Relaxed point defects in KLiCdO2 (C2/m)

Each is one defect in a periodic cell, named by the atoms that it adds and removes. Nearby atoms may have rearranged, and its site needn't be the most stable one. Unless it was free, the lattice is the bulk crystal's, which may come from another functional.

O in place of one Cd atom (Cd15K16Li16O33, charge -1, atomic moments summing to 0.9 μB), relaxed in r2SCAN:
80
Lattice="4.5514 -6.9378 -7.3025 -4.5514 -6.9378 7.3025 -11.5839 0 0.0653" pbc="T T T"
K -5.988 -6.958 -6.142
O -2.389 -6.984 -6.055
Cd -3.249 -8.731 -5.101
Cd -3.255 -5.277 -5.082
Cd 2.506 -6.975 -4.744
O 0.453 -7.004 -4.246
O -5.171 -8.731 -4.08
Li -1.398 -7.007 -4.083
Li -7.135 -5.211 -4.051
O -5.149 -5.163 -4.064
Li -7.116 -8.666 -3.9
O -7.408 -6.904 -3.285
Li 0.233 -5.386 -3.302
O -7.624 -10.423 -3.154
O -1.833 -8.726 -3.212
Li 0.239 -8.593 -3.162
Li -5.565 -6.937 -3.203
O -1.753 -5.27 -3.183
O -7.528 -3.468 -3.206
Li -5.583 -3.449 -3.232
Li -5.65 -10.42 -3.124
Cd -9.58 -10.424 -2.154
Cd -3.785 -8.703 -2.209
Cd -3.664 -5.181 -2.193
Cd -9.396 -3.302 -2.208
O -4.564 -10.479 -1.266
O -4.561 -6.912 -1.265
O -10.663 -5.627 -1.294
O -4.604 -3.457 -1.284
O -10.491 -12.194 -1.22
O -10.58 -8.786 -1.21
O -10.466 -1.784 -1.183
K -6.792 -5.152 -1.085
K -6.888 -12.01 -0.963
K -1.171 -10.472 -1.045
K -8.074 -7.915 -1.049
K -1.203 -7.149 -1.015
K -1.121 -3.48 -1.029
K -6.823 -1.699 -0.969
O -9.497 -5.151 -0.751
K -4.884 -8.711 0.81
K -4.593 -12.251 0.989
K -4.672 -5.242 1.048
K -4.571 -1.764 1.037
K -10.528 -10.462 1.051
K -10.518 -7.016 1.071
K -10.525 -3.404 1.17
O -1.201 -12.203 1.297
O -1.151 -8.697 1.329
O -6.963 -6.974 1.334
O -1.123 -5.232 1.289
O -6.861 -3.513 1.276
O -1.217 -1.718 1.254
O -6.837 -10.479 1.38
Cd -2.09 -10.457 2.147
Cd -7.821 -8.765 2.219
Cd -2.084 -6.949 2.201
Cd -7.882 -5.201 2.166
Cd -2.043 -3.457 2.199
Li -5.888 -10.493 3.249
O -9.759 -8.661 3.218
Li -5.956 -6.98 3.226
O -3.984 -6.991 3.229
O -9.791 -5.21 3.236
Li -5.904 -3.49 3.23
O -3.965 -3.539 3.207
O -3.919 -10.491 3.345
Li -11.734 -8.688 3.252
Li -11.759 -5.223 3.283
Li -4.417 -8.702 4.044
O -6.34 -8.726 4.097
Li -10.202 -6.939 4.106
Li -4.412 -5.261 4.075
O -6.35 -5.249 4.052
O -12.173 -6.966 4.15
Cd -8.264 -5.25 5.05
Cd -8.263 -8.655 5.092
Cd -14.084 -6.952 5.19
O -9.221 -6.95 5.995
K -5.726 -6.955 6.378

O in place of one Cd atom (Cd15K16Li16O33, charge -3, atomic moments summing to 0.9 μB), loosely relaxed in r2SCAN:
80
Lattice="4.5514 -6.9378 -7.3025 -4.5514 -6.9378 7.3025 -11.5839 0 0.0653" pbc="T T T"
O -2.456 -6.973 -6.111
K -6.105 -6.83 -6.064
Cd -3.258 -8.726 -5.135
Cd -3.259 -5.222 -5.12
Cd 2.461 -6.93 -4.527
Li -7.094 -8.755 -4.151
O 0.369 -7.037 -4.203
O -5.119 -8.79 -4.093
Li -1.437 -6.99 -4.01
O -5.134 -5.126 -4.034
O -7.212 -7.075 -3.47
Li -7.36 -5.225 -3.538
Li -5.448 -6.948 -3.316
O -1.86 -5.255 -3.257
Li -5.64 -3.428 -3.289
O -7.599 -10.441 -3.151
Li -5.64 -10.441 -3.174
O -1.86 -8.72 -3.198
O -7.543 -3.318 -3.175
Li 0.23 -8.6 -3.092
Li 0.242 -5.415 -3.074
Cd -3.742 -8.701 -2.18
O -8.853 -5.796 -2.249
Cd -3.705 -5.192 -2.179
Cd -9.531 -10.434 -2.099
Cd -9.559 -3.674 -2.083
O -4.68 -10.429 -1.279
O -4.616 -6.945 -1.267
O -10.492 -12.212 -1.189
O -10.597 -8.868 -1.193
K -7.129 -8.392 -1.21
O 0.59 -4.981 -1.183
O -4.547 -3.447 -1.204
O -10.388 -1.796 -1.222
K -6.867 -12.11 -0.98
K -1.188 -10.449 -0.993
K -6.916 -1.731 -1.032
K -1.091 -6.993 -0.891
K -6.713 -5.151 -0.898
K -1.346 -3.392 -0.947
K -9.729 -6.845 0.114
K -4.732 -8.755 0.98
K -4.629 -1.713 1.041
K -4.53 -12.221 1.084
K -10.569 -10.378 1.109
K -4.55 -5.234 1.108
K -10.599 -3.482 1.052
O -1.528 -12.24 1.189
O -6.921 -10.414 1.249
O -1.211 -8.717 1.296
O -6.939 -6.937 1.295
O -1.394 -5.178 1.335
O -6.827 -3.532 1.329
O -1.192 -1.706 1.339
Cd -7.835 -8.711 2.189
Cd -2.074 -6.997 2.247
Cd -2.036 -10.467 2.289
Cd -7.848 -5.207 2.256
Cd -2.12 -3.368 2.275
O -4 -10.424 3.218
O -9.739 -8.651 3.217
Li -11.728 -8.612 3.202
Li -11.782 -5.222 3.211
O -9.774 -5.19 3.237
Li -5.885 -10.483 3.296
Li -5.93 -6.985 3.287
O -4.006 -6.982 3.27
Li -5.912 -3.479 3.28
O -4.018 -3.548 3.281
Li -10.215 -6.917 3.97
O -6.383 -8.708 4.085
Li -4.355 -8.744 4.125
O -12.161 -6.912 4.149
O -6.384 -5.254 4.126
Li -4.406 -5.26 4.164
Cd -8.31 -8.647 5.073
Cd -8.296 -5.218 5.131
Cd -14.069 -6.984 5.219
O -9.232 -6.944 6.021
K -5.753 -7.003 6.418

K in place of one O atom (Cd16K17Li16O31, charge +1), loosely relaxed in r2SCAN:
80
Lattice="4.5514 -6.9378 -7.3025 -4.5514 -6.9378 7.3025 -11.5839 0 0.0653" pbc="T T T"
K -6.03 -6.938 -6.161
Cd -3.177 -8.333 -5.011
Cd 2.508 -6.938 -5.036
Cd -3.177 -5.55 -5.005
Li -7.194 -8.65 -3.993
O -5.197 -8.684 -4.025
O 0.566 -6.937 -4.029
Li -7.196 -5.223 -3.994
O -5.197 -5.189 -4.023
Li -1.283 -6.94 -3.687
Li -5.661 -10.389 -3.503
Li -5.666 -3.484 -3.502
O -7.584 -10.371 -3.168
Li -5.611 -6.937 -3.191
O -7.587 -3.501 -3.166
O -1.784 -8.663 -3.096
Li 0.181 -8.737 -3.144
O -7.612 -6.936 -3.131
O -1.786 -5.215 -3.095
Li 0.18 -5.142 -3.146
Cd -9.531 -10.474 -2.161
Cd -3.775 -8.677 -2.159
Cd -3.776 -5.194 -2.157
Cd -9.533 -3.404 -2.159
Cd -9.581 -6.936 -2.135
O -4.766 -6.936 -1.274
O -10.43 -12.193 -1.22
O -10.379 -8.711 -1.208
O -10.385 -5.166 -1.208
O -10.434 -1.687 -1.215
K -6.526 -11.386 -1.021
K -1.22 -10.412 -0.964
K -7.041 -8.48 -0.957
K -7.037 -5.382 -0.956
K -1.217 -3.463 -0.966
K -6.544 -2.47 -1.022
O -4.136 -10.433 -0.939
K -1.071 -6.939 -0.916
O -4.144 -3.435 -0.94
K -10.44 -10.478 0.986
K -4.712 -8.674 1.046
K -4.714 -5.199 1.048
K -10.438 -3.4 0.987
K -10.381 -6.937 1.133
K -4.524 -12.135 1.154
K -4.524 -1.741 1.157
O -1.156 -12.151 1.322
O -1.071 -8.675 1.317
O -7.136 -6.942 1.315
O -1.073 -5.198 1.316
O -1.156 -1.723 1.321
O -6.978 -10.564 1.433
O -6.977 -3.315 1.428
Cd -2.062 -6.936 2.112
Cd -2.048 -10.386 2.202
Cd -2.047 -3.486 2.203
Cd -7.874 -8.77 2.265
Cd -7.874 -5.109 2.261
O -4.079 -6.94 3.049
O -3.985 -10.399 3.229
Li -6.045 -6.938 3.214
O -3.984 -3.48 3.23
Li -6.012 -10.473 3.276
O -9.782 -8.663 3.344
Li -11.774 -8.648 3.292
Li -11.773 -5.224 3.293
O -9.782 -5.212 3.344
Li -6.011 -3.405 3.277
Li -4.504 -8.718 4.011
Li -4.5 -5.161 4.015
O -6.409 -8.657 4.095
O -12.247 -6.937 4.121
O -6.407 -5.22 4.095
Li -10.284 -6.937 4.184
Cd -14.335 -6.944 4.89
Cd -8.3 -8.587 5.165
Cd -8.3 -5.286 5.167
O -9.476 -6.937 6.114
K -5.662 -6.938 6.316
K -12.211 -6.922 6.724

K in place of one O atom (Cd16K17Li16O31, charge +3), loosely relaxed in r2SCAN:
80
Lattice="4.5514 -6.9378 -7.3025 -4.5514 -6.9378 7.3025 -11.5839 0 0.0653" pbc="T T T"
K -6.054 -6.934 -6.18
K -1.618 -6.934 -5.932
Cd 2.413 -6.936 -5.122
O 0.408 -6.938 -4.21
O -5.308 -8.627 -4.055
O -5.309 -5.247 -4.054
Li -7.297 -8.672 -4.033
Li -7.296 -5.2 -4.033
Li -1.324 -6.939 -3.431
O -1.921 -8.675 -3.328
Li 0.165 -8.714 -3.312
O -1.921 -5.203 -3.328
Li 0.166 -5.163 -3.312
Li -5.671 -10.382 -3.187
O -7.672 -6.936 -3.193
Li -5.708 -6.937 -3.196
Li -5.672 -3.491 -3.186
O -7.61 -10.404 -3.137
O -7.61 -3.468 -3.137
Cd -9.589 -6.938 -2.181
Cd -9.563 -10.384 -2.126
Cd -3.74 -8.611 -2.126
Cd -3.739 -5.261 -2.124
Cd -9.563 -3.491 -2.124
O -4.647 -10.394 -1.368
O -4.647 -3.477 -1.368
O -10.58 -8.65 -1.325
O -10.578 -5.226 -1.323
O -10.434 -12.134 -1.184
O -4.711 -6.936 -1.241
O -10.432 -1.74 -1.183
K -6.912 -11.942 -1.103
K -1.19 -10.415 -1.092
K -1.187 -3.461 -1.092
K -6.913 -1.929 -1.098
K -6.924 -8.633 -1.016
K -6.924 -5.244 -1.016
K -1.127 -6.937 -0.805
K -4.205 -11.738 0.874
K -4.218 -2.131 0.878
K -10.625 -10.353 0.988
K -10.628 -3.521 0.986
K -4.663 -8.577 1.064
K -10.388 -6.938 1.066
K -4.665 -5.299 1.064
O -6.92 -6.939 1.232
O -1.301 -12.093 1.273
O -6.803 -10.476 1.279
O -1.081 -8.607 1.33
O -1.081 -5.268 1.331
O -6.805 -3.406 1.278
O -1.304 -1.782 1.274
Cd -7.801 -8.621 2.205
Cd -7.801 -5.257 2.204
Cd -2.005 -10.287 2.283
Cd -2.055 -6.938 2.317
Cd -2.004 -3.589 2.284
Cd -8.111 -11.595 2.389
Cd -8.108 -2.281 2.387
Li -5.872 -10.38 3.213
O -3.977 -10.359 3.225
O -9.734 -8.696 3.225
O -9.734 -5.178 3.223
Li -5.872 -3.498 3.213
O -3.977 -3.519 3.223
Li -11.706 -8.64 3.267
Li -5.914 -6.938 3.317
O -3.987 -6.939 3.28
Li -11.706 -5.233 3.266
O -6.401 -8.668 4.074
Li -4.369 -8.654 4.111
Li -10.228 -6.937 4.125
O -6.4 -5.208 4.074
Li -4.368 -5.223 4.111
O -12.125 -6.936 4.209
Cd -8.327 -8.599 5.088
Cd -8.326 -5.27 5.086
Cd -14.054 -6.937 5.237
O -9.323 -6.933 6.188
K -5.671 -6.939 6.291

K in place of one O atom (Cd16K17Li16O31, charge +2, atomic moments summing to 0.6 μB), loosely relaxed in r2SCAN:
80
Lattice="4.5514 -6.9378 -7.3025 -4.5514 -6.9378 7.3025 -11.5839 0 0.0653" pbc="T T T"
K -6.1 -6.936 -6.208
K -1.163 -6.949 -6.143
Cd 2.414 -6.937 -5.114
Cd -3.433 -8.687 -5.029
Cd -3.431 -5.198 -5.031
O 0.453 -6.937 -4.123
Li -7.282 -8.671 -4.006
O -5.319 -8.654 -4.037
Li -7.282 -5.202 -4.008
O -5.319 -5.219 -4.037
Li -1.354 -6.937 -3.509
Li 0.161 -8.714 -3.274
Li 0.16 -5.16 -3.274
Li -5.651 -10.385 -3.214
O -1.886 -8.67 -3.229
O -7.687 -6.936 -3.187
Li -5.722 -6.936 -3.223
O -1.886 -5.204 -3.228
Li -5.652 -3.487 -3.216
O -7.619 -10.411 -3.112
O -7.62 -3.461 -3.115
Cd -3.783 -8.625 -2.152
Cd -9.592 -6.936 -2.164
Cd -3.783 -5.245 -2.154
Cd -9.577 -10.411 -2.112
Cd -9.577 -3.461 -2.115
O -4.69 -10.397 -1.367
O -4.694 -3.476 -1.371
O -10.528 -8.665 -1.276
O -10.527 -5.207 -1.277
O -10.51 -12.144 -1.22
O -4.722 -6.935 -1.216
O -10.506 -1.73 -1.217
K -6.917 -11.965 -1.083
K -1.153 -3.478 -1.053
K -6.92 -1.907 -1.083
K -1.155 -10.398 -1.05
K -6.941 -8.64 -1.018
K -6.94 -5.235 -1.019
K -1.114 -6.936 -0.823
K -4.161 -11.589 0.847
K -4.148 -2.293 0.841
K -10.55 -10.412 1.048
K -10.554 -3.462 1.047
K -4.734 -8.552 1.081
K -10.38 -6.938 1.066
K -4.736 -5.325 1.082
O -1.329 -12.086 1.284
O -6.878 -10.545 1.328
O -1.067 -8.614 1.334
O -7.008 -6.938 1.292
O -1.066 -5.262 1.336
O -6.876 -3.33 1.324
O -1.329 -1.79 1.286
Cd -7.838 -8.734 2.188
Cd -7.837 -5.142 2.188
Cd -1.986 -10.273 2.316
Cd -2.058 -6.938 2.307
Cd -1.983 -3.604 2.318
Li -5.944 -10.428 3.217
O -3.987 -10.367 3.222
O -9.764 -8.673 3.226
O -4.008 -6.938 3.238
O -9.763 -5.199 3.227
O -3.986 -3.508 3.221
Li -5.94 -3.447 3.218
Li -11.702 -8.629 3.279
Li -5.991 -6.937 3.276
Li -11.701 -5.245 3.28
O -6.395 -8.68 4.054
Li -4.411 -8.656 4.096
Li -10.215 -6.936 4.101
O -6.395 -5.193 4.054
Li -4.41 -5.218 4.097
O -12.145 -6.936 4.222
Cd -8.318 -8.645 5.046
Cd -8.317 -5.226 5.048
Cd -14.08 -6.937 5.234
O -9.219 -6.935 6.116
K -5.727 -6.938 6.268

K in place of one Cd atom (Cd15K17Li16O32, charge -1), loosely relaxed in r2SCAN:
80
Lattice="4.5514 -6.9378 -7.3025 -4.5514 -6.9378 7.3025 -11.5839 0 0.0653" pbc="T T T"
K -5.959 -6.939 -6.207
O -2.365 -6.941 -6.043
Cd -3.255 -8.687 -5.122
Cd -3.255 -5.195 -5.121
Cd 2.516 -6.939 -4.882
Li -7.127 -8.66 -4.05
O -5.156 -8.73 -4.084
Li -1.364 -6.94 -4.075
O 0.537 -6.94 -4.07
Li -7.126 -5.22 -4.051
O -5.156 -5.151 -4.083
O -7.381 -6.94 -3.329
Li -5.547 -6.94 -3.301
Li -5.619 -10.428 -3.22
O -1.818 -8.676 -3.249
O -1.817 -5.204 -3.249
Li -5.619 -3.452 -3.22
O -7.606 -10.404 -3.121
Li 0.171 -8.648 -3.143
Li 0.171 -5.233 -3.143
O -7.605 -3.475 -3.121
Cd -3.704 -8.681 -2.212
Cd -3.704 -5.198 -2.212
Cd -9.557 -10.371 -2.103
Cd -9.558 -3.509 -2.102
K -9.249 -6.941 -1.69
O -4.628 -10.413 -1.287
O -4.582 -6.939 -1.26
O -4.627 -3.465 -1.288
O -10.475 -12.175 -1.243
O -10.709 -8.863 -1.155
O -10.709 -5.018 -1.151
O -10.476 -1.704 -1.242
K -6.88 -12.136 -0.987
K -1.215 -10.456 -0.996
K -6.799 -8.696 -1.049
K -1.11 -6.941 -1.047
K -6.799 -5.186 -1.048
K -1.213 -3.428 -0.995
K -6.88 -1.747 -0.986
K -4.61 -12.175 1.056
K -10.534 -10.425 1.055
K -4.645 -8.687 1.051
K -10.579 -6.938 1.13
K -4.646 -5.191 1.05
K -10.534 -3.453 1.053
K -4.61 -1.703 1.057
O -7.012 -6.941 1.209
O -1.174 -12.16 1.287
O -6.879 -10.39 1.275
O -6.879 -3.49 1.275
O -1.177 -1.719 1.286
O -1.175 -8.679 1.363
O -1.176 -5.203 1.364
Cd -7.869 -8.691 2.181
Cd -2.101 -6.941 2.235
Cd -7.869 -5.191 2.18
Cd -2.062 -10.455 2.253
Cd -2.062 -3.426 2.254
Li -5.923 -10.41 3.235
O -3.994 -10.391 3.216
O -9.783 -8.664 3.23
Li -5.961 -6.94 3.241
O -4.023 -6.941 3.217
O -9.783 -5.216 3.23
Li -5.923 -3.47 3.234
O -3.994 -3.491 3.216
Li -11.777 -8.681 3.297
Li -11.778 -5.198 3.297
O -6.385 -8.666 4.058
Li -4.401 -8.671 4.105
Li -10.201 -6.94 4.107
O -6.385 -5.215 4.056
Li -4.401 -5.211 4.104
O -12.146 -6.94 4.156
Cd -8.289 -8.661 5.082
Cd -8.289 -5.218 5.083
Cd -14.068 -6.94 5.174
O -9.214 -6.94 6.011
K -5.707 -6.94 6.336

Li in place of one O atom (Cd16K16Li17O31, charge +1), loosely relaxed in r2SCAN:
80
Lattice="4.5514 -6.9378 -7.3025 -4.5514 -6.9378 7.3025 -11.5839 0 0.0653" pbc="T T T"
K -6.035 -6.939 -6.216
Cd -3.214 -8.326 -5.1
Cd 2.475 -6.939 -5.083
Cd -3.213 -5.557 -5.101
O 0.539 -6.94 -4.077
Li -7.196 -8.665 -4.011
O -5.209 -8.676 -4.05
Li -7.195 -5.212 -4.012
O -5.207 -5.201 -4.049
Li -1.311 -6.941 -3.711
Li -5.616 -6.938 -3.253
Li -5.64 -10.376 -3.232
Li 0.135 -8.691 -3.191
O -7.622 -6.938 -3.157
Li 0.134 -5.19 -3.191
Li -5.642 -3.5 -3.231
O -7.621 -10.369 -3.133
O -1.813 -8.653 -3.118
O -1.813 -5.228 -3.119
O -7.621 -3.506 -3.132
Cd -9.594 -10.366 -2.166
Cd -3.776 -8.68 -2.204
Cd -9.571 -6.939 -2.16
Cd -3.776 -5.193 -2.201
Cd -9.594 -3.512 -2.168
O -10.45 -12.118 -1.216
O -4.706 -10.393 -1.217
O -10.49 -8.654 -1.211
O -4.661 -6.938 -1.235
O -10.492 -5.223 -1.212
O -4.711 -3.483 -1.217
O -10.445 -1.761 -1.21
K -1.131 -10.393 -0.959
K -6.903 -8.524 -1.004
K -6.901 -5.351 -1.006
K -1.13 -3.487 -0.96
K -7.062 -11.589 -0.856
K -1.214 -6.94 -0.877
K -7.067 -2.275 -0.86
K -10.442 -6.94 1.004
K -4.588 -12.073 1.086
K -10.422 -10.455 1.103
K -4.692 -8.671 1.08
K -4.69 -5.208 1.08
K -10.423 -3.423 1.105
K -4.589 -1.807 1.082
O -1.192 -12.133 1.296
O -6.968 -6.939 1.349
O -1.192 -1.744 1.294
O -1.102 -8.63 1.413
O -1.101 -5.248 1.411
O -6.975 -10.547 1.49
O -6.981 -3.337 1.487
Cd -2.051 -10.387 2.238
Cd -2.05 -3.489 2.235
Cd -7.826 -8.724 2.253
Cd -2.082 -6.938 2.318
Cd -7.826 -5.157 2.255
O -4.009 -10.406 3.23
O -4.008 -3.474 3.229
Li -6.02 -10.463 3.295
Li -11.735 -8.684 3.344
O -9.769 -8.691 3.257
Li -5.988 -6.94 3.302
O -3.998 -6.941 3.297
Li -11.735 -5.191 3.343
O -9.768 -5.186 3.258
Li -6.018 -3.418 3.298
Li -10.075 -6.939 3.773
Li -4.422 -8.677 4.119
Li -4.422 -5.203 4.12
O -6.411 -8.672 4.158
O -6.411 -5.208 4.157
O -12.037 -6.937 4.357
Cd -8.341 -8.699 5.149
Cd -8.339 -5.176 5.147
Cd -14.068 -6.94 5.259
Li -10.958 -6.934 5.79
O -9.235 -6.935 6.17
K -5.713 -6.94 6.29

Li in place of one O atom (Cd16K16Li17O31, charge +3), loosely relaxed in r2SCAN:
80
Lattice="4.5514 -6.9378 -7.3025 -4.5514 -6.9378 7.3025 -11.5839 0 0.0653" pbc="T T T"
K -6.297 -6.948 -5.939
Cd 2.381 -6.941 -5.051
Cd -3.453 -9.038 -5.034
Cd -3.45 -4.836 -5.007
O -5.253 -8.629 -4.075
O -5.251 -5.254 -4.074
Li -7.271 -8.696 -3.953
O 0.495 -6.935 -4.024
Li -7.273 -5.183 -3.958
Li -1.351 -6.936 -3.796
O -1.884 -8.662 -3.306
O -1.882 -5.211 -3.293
O -7.599 -10.419 -3.161
Li -5.63 -10.383 -3.206
Li 0.207 -8.714 -3.176
O -7.643 -6.939 -3.186
Li 0.215 -5.158 -3.167
O -7.596 -3.457 -3.154
Li -5.627 -3.496 -3.204
Li -5.685 -6.94 -3.15
Cd -3.742 -8.599 -2.186
Cd -3.742 -5.279 -2.169
Cd -9.546 -6.934 -2.108
Cd -9.504 -10.525 -2.01
Cd -9.499 -3.344 -2
O -4.594 -10.372 -1.309
O -4.748 -6.943 -1.277
O -4.588 -3.502 -1.302
O -10.447 -8.718 -1.245
O -10.443 -5.149 -1.239
K -6.781 -11.992 -1.106
K -6.769 -1.886 -1.098
K -1.281 -10.33 -1.003
K -6.945 -8.662 -0.972
K -1.065 -6.937 -0.98
K -6.942 -5.218 -0.973
K -1.281 -3.54 -1.005
O -9.51 -12.312 -0.673
O -9.464 -1.565 -0.635
Li -8.873 -13.854 0.05
K -4.501 -12.022 1.023
K -4.601 -8.647 0.962
K -4.606 -5.234 0.973
K -4.502 -1.857 1.026
K -10.596 -10.377 1.05
K -10.43 -6.944 1.085
K -10.601 -3.513 1.056
O -1.318 -12.135 1.249
O -1.204 -8.69 1.225
O -1.202 -5.187 1.225
O -1.329 -1.747 1.24
O -6.747 -10.441 1.333
O -6.827 -6.941 1.337
O -6.747 -3.447 1.332
Cd -2.015 -6.941 2.143
Cd -7.782 -8.657 2.207
Cd -7.786 -5.225 2.209
Cd -2.052 -10.374 2.293
Cd -2.052 -3.505 2.286
O -9.71 -8.722 3.209
O -9.716 -5.161 3.209
Li -5.883 -10.42 3.275
Li -11.705 -8.68 3.253
Li -5.976 -6.935 3.267
O -3.938 -6.94 3.294
Li -11.711 -5.202 3.251
Li -5.888 -3.46 3.266
O -3.941 -10.341 3.383
O -3.944 -3.531 3.368
Li -4.492 -8.645 3.847
Li -4.48 -5.23 3.866
O -12.077 -6.942 4.009
Li -10.165 -6.94 4.047
O -6.348 -8.664 4.115
O -6.347 -5.211 4.117
Cd -14.028 -6.957 5.016
Cd -8.295 -8.656 5.105
Cd -8.297 -5.217 5.099
O -9.229 -6.936 6.09
K -5.796 -6.936 6.322

Li in place of one O atom (Cd16K16Li17O31, charge +2, atomic moments summing to 0.6 μB), relaxed in r2SCAN:
80
Lattice="4.5514 -6.9378 -7.3025 -4.5514 -6.9378 7.3025 -11.5839 0 0.0653" pbc="T T T"
K -6.266 -6.943 -5.933
Cd -3.293 -8.544 -5.079
Cd 2.412 -6.94 -5.064
Cd -3.292 -5.336 -5.071
O -5.219 -8.651 -4.048
O 0.534 -6.938 -4.016
O -5.219 -5.227 -4.047
Li -7.224 -8.691 -3.933
Li -7.225 -5.187 -3.938
Li -1.291 -6.939 -3.747
O -7.598 -10.412 -3.162
Li -5.605 -10.392 -3.222
Li 0.216 -8.724 -3.165
O -1.834 -8.638 -3.209
O -7.627 -6.939 -3.178
O -1.834 -5.24 -3.206
Li 0.217 -5.153 -3.163
O -7.599 -3.465 -3.161
Li -5.606 -3.486 -3.223
Li -5.654 -6.938 -3.139
Cd -3.757 -8.643 -2.178
Cd -3.758 -5.232 -2.176
Cd -9.534 -6.937 -2.108
Cd -9.521 -10.532 -2.049
Cd -9.521 -3.341 -2.046
O -4.611 -10.392 -1.261
O -4.722 -6.937 -1.257
O -4.611 -3.484 -1.26
O -10.417 -8.722 -1.236
O -10.416 -5.151 -1.236
K -6.806 -12.002 -1.098
K -6.804 -1.872 -1.094
K -1.218 -10.34 -0.977
K -6.956 -8.667 -0.969
K -1.065 -6.94 -0.961
K -6.956 -5.209 -0.971
K -1.215 -3.54 -0.978
O -9.613 -12.334 -0.756
O -9.598 -1.544 -0.745
K -4.528 -12.041 1.031
K -4.649 -8.665 0.967
K -4.65 -5.213 0.97
K -4.527 -1.839 1.031
K -10.47 -10.438 1.088
K -10.392 -6.94 1.099
K -10.472 -3.442 1.091
O -1.284 -12.142 1.232
O -1.171 -8.701 1.234
O -1.17 -5.179 1.235
O -1.29 -1.737 1.226
O -6.863 -10.539 1.401
O -6.947 -6.94 1.365
O -6.865 -3.345 1.397
Cd -2.013 -6.939 2.103
Cd -7.817 -8.747 2.218
Cd -7.818 -5.135 2.218
Cd -2.042 -10.396 2.271
Cd -2.042 -3.484 2.272
Li -11.709 -8.679 3.245
O -9.735 -8.695 3.245
Li -6.059 -6.938 3.24
O -3.986 -6.939 3.207
Li -11.71 -5.2 3.244
O -9.735 -5.184 3.245
Li -5.965 -10.469 3.271
O -3.957 -10.355 3.333
O -3.957 -3.522 3.329
Li -5.964 -3.41 3.27
Li -4.52 -8.657 3.81
Li -4.517 -5.22 3.815
O -12.109 -6.939 4.01
O -6.361 -8.677 4.118
Li -10.182 -6.939 4.06
O -6.361 -5.2 4.117
Cd -14.087 -6.944 4.945
Cd -8.3 -8.654 5.118
Cd -8.299 -5.221 5.118
O -9.235 -6.938 6.107
K -5.746 -6.937 6.303
Li -13.421 -6.93 7.272

Cd in place of one O atom (Cd17K16Li16O31, charge +4), relaxed in r2SCAN:
80
Lattice="4.5514 -6.9378 -7.3025 -4.5514 -6.9378 7.3025 -11.5839 0 0.0653" pbc="T T T"
K -5.952 -6.938 -6.36
O -2.5 -6.939 -5.91
Cd 2.365 -6.938 -5.171
Cd -3.369 -8.719 -5.078
Cd -3.37 -5.159 -5.079
Li -1.282 -6.939 -4.376
Li -7.197 -9.028 -4.292
Li -7.197 -4.848 -4.294
O -5.336 -8.819 -4.061
O 0.551 -6.938 -4.063
O -5.336 -5.056 -4.064
O -7.682 -10.423 -3.175
Li 0.1 -8.737 -3.24
O -1.884 -8.577 -3.188
O -1.884 -5.298 -3.189
Li 0.099 -5.139 -3.243
O -7.682 -3.452 -3.177
Li -5.774 -10.524 -3.088
Cd -5.407 -6.937 -3.114
Li -5.774 -3.352 -3.09
Li -2.587 -6.937 -2.707
Cd -9.595 -10.562 -2.223
Cd -9.594 -3.314 -2.222
Cd -3.618 -9.156 -2.087
Cd -9.818 -6.936 -2.079
Cd -3.619 -4.719 -2.087
O -4.002 -6.937 -1.452
O -10.541 -12.171 -1.201
O -4.898 -10.485 -1.223
O -10.34 -8.751 -1.244
O -10.335 -5.126 -1.243
O -4.898 -3.39 -1.225
O -10.544 -1.702 -1.202
K -7.047 -12.234 -0.958
K -7.047 -1.642 -0.958
K -1.035 -10.534 -0.932
K -1.031 -3.345 -0.932
K -7.192 -8.903 -0.835
K -7.194 -4.969 -0.836
K -1.118 -6.936 -0.744
K -4.766 -12.046 1.002
K -10.392 -10.278 1.041
K -4.768 -8.613 1.021
K -4.769 -5.264 1.021
K -10.392 -3.599 1.041
K -4.766 -1.833 1.002
K -10.442 -6.936 1.191
O -1.149 -8.667 1.298
O -6.99 -6.94 1.259
O -1.149 -5.21 1.3
O -1.192 -12.153 1.398
O -7.02 -10.375 1.389
O -7.018 -3.502 1.392
O -1.191 -1.724 1.399
Cd -2.185 -10.327 2.166
Cd -2.128 -6.939 2.233
Cd -2.184 -3.55 2.166
Cd -7.9 -8.611 2.317
Cd -7.899 -5.266 2.316
Li -6.016 -10.379 3.236
O -4.081 -10.39 3.202
O -4.078 -6.939 3.201
Li -6.015 -3.496 3.237
O -4.08 -3.487 3.203
Li -11.815 -8.658 3.264
O -9.832 -8.642 3.306
Li -6.006 -6.938 3.295
Li -11.815 -5.217 3.265
O -9.832 -5.233 3.307
Li -4.503 -8.652 4.06
O -12.249 -6.937 4.14
Li -10.322 -6.938 4.138
Li -4.503 -5.225 4.059
O -6.462 -8.691 4.173
O -6.461 -5.185 4.173
Cd -14.179 -6.937 5.123
Cd -8.389 -8.568 5.16
Cd -8.388 -5.307 5.161
O -9.334 -6.937 6.175
K -5.74 -6.939 6.282
